Relaxed structures: Si0.65625Ge0.34375/Ge on Ge0.90625Sn0.09375(001)

Each layer is strained to the substrate's lattice, and an alloy is one quasirandom cell.

Bulk Si0.65625Ge0.34375, strained in its (001) plane (11 Ge and 21 Si atoms), relaxed in r2SCAN+rVV10:
32
Lattice="8.1077 0 0 0 8.1077 0 0 0 10.6487" pbc="T T T"
Si 0.034 0.007 0.631
Ge 8.09 4.048 0.634
Si 4.021 8.086 0.647
Ge 4.073 4.078 0.652
Ge 6.077 8.1 1.946
Si 2.033 0.022 1.975
Ge 2.027 4.032 2.027
Si 6.082 4.062 1.997
Si 2.057 1.991 3.333
Ge 6.049 2.042 3.329
Ge 2.027 6.12 3.365
Ge 6.081 6.066 3.362
Ge 0.03 1.996 4.667
Si 4.024 2.022 4.689
Si 0 6.109 4.698
Si 4.054 6.084 4.719
Si 4.051 0.006 6.006
Si 4.042 4.046 6.01
Ge 0.01 4.076 6.024
Si 0.002 8.085 6.02
Si 6.081 0.022 7.294
Si 6.056 4.031 7.327
Si 2.026 8.101 7.32
Si 2.051 4.06 7.354
Si 2.005 2.02 8.62
Si 6.103 2.012 8.617
Si 2.034 6.088 8.649
Ge 6.074 6.096 8.648
Si 0.001 2.001 9.938
Ge 4.054 1.996 9.944
Si 0.03 6.107 9.968
Si 4.023 6.111 9.973

A superlattice of the two layers (67 Ge and 29 Si atoms), relaxed in r2SCAN:
96
Lattice="8.1077 0 0 0 8.1077 0 0 0 32.7533" pbc="T T T"
Si 4.024 -0.001 0.648
Si 0.032 0.005 0.672
Ge 4.078 4.058 0.662
Ge 8.084 4.051 0.675
Si 2.04 0.023 1.987
Ge 2.034 4.034 2.04
Si 6.075 4.059 2.02
Ge 6.07 8.104 1.963
Si 2.06 1.991 3.344
Ge 6.047 2.042 3.351
Ge 2.035 6.122 3.377
Ge 6.073 6.067 3.376
Ge 0.032 1.995 4.678
Si 4.022 2.021 4.705
Si 0 6.111 4.702
Si 4.053 6.085 4.736
Si 4.05 0.007 6.016
Si 4.041 4.046 6.02
Ge 0.012 4.078 6.029
Si 0.003 8.083 6.026
Si 6.082 0.022 7.296
Si 6.056 4.031 7.33
Si 2.026 8.1 7.324
Si 2.052 4.061 7.359
Si 2.004 2.019 8.618
Si 6.104 2.011 8.615
Si 2.034 6.089 8.649
Ge 6.074 6.097 8.647
Si 0.001 2 9.93
Ge 4.054 1.993 9.938
Si 0.031 6.107 9.962
Si 4.023 6.113 9.97
Si 0.034 0.008 11.267
Ge 8.09 4.046 11.271
Ge 4.073 4.078 11.289
Si 4.021 8.085 11.295
Si 2.026 0.023 12.616
Si 6.082 4.062 12.629
Ge 6.083 8.099 12.585
Ge 2.027 4.029 12.663
Si 2.053 1.991 13.973
Ge 6.053 2.045 13.961
Ge 2.02 6.118 13.999
Ge 6.088 6.062 13.996
Ge 0.025 2.02 15.31
Si 4.028 2.019 15.306
Si 0.001 6.086 15.343
Si 4.053 6.086 15.328
Ge 4.056 0.002 16.665
Ge 4.042 4.05 16.652
Ge 0.011 4.075 16.683
Ge 8.104 8.085 16.696
Ge 6.073 0.001 18.081
Ge 2.033 4.057 18.081
Ge 6.074 4.052 18.06
Ge 2.033 8.103 18.078
Ge 2.028 2.026 19.47
Ge 6.079 2.031 19.469
Ge 2.034 6.081 19.479
Ge 6.074 6.076 19.467
Ge 0 2.028 20.865
Ge 4.054 2.027 20.869
Ge 4.056 6.079 20.876
Ge 8.105 6.08 20.863
Ge 4.055 0.001 22.268
Ge 8.106 -0.001 22.263
Ge 0 4.054 22.263
Ge 4.054 4.052 22.268
Ge 2.026 0 23.664
Ge 6.082 0.001 23.665
Ge 2.026 4.053 23.662
Ge 6.082 4.053 23.663
Ge 2.026 2.029 25.061
Ge 6.081 2.028 25.061
Ge 2.027 6.078 25.06
Ge 6.081 6.079 25.06
Ge -0.001 2.03 26.458
Ge 4.054 2.03 26.459
Ge 0 6.078 26.457
Ge 4.054 6.078 26.458
Ge 0.002 0 27.848
Ge 4.052 -0.001 27.85
Ge 4.057 4.055 27.863
Ge 8.105 4.054 27.86
Ge 2.026 0.001 29.247
Ge 6.082 8.107 29.239
Ge 2.025 4.053 29.255
Ge 6.083 4.056 29.27
Ge 2.026 2.025 30.648
Ge 6.082 2.012 30.648
Ge 2.023 6.084 30.644
Ge 6.085 6.097 30.656
Ge 4.054 2.001 32.044
Ge 4.048 6.109 32.041
Ge 0 1.999 32.05
Ge 0.007 6.111 32.059
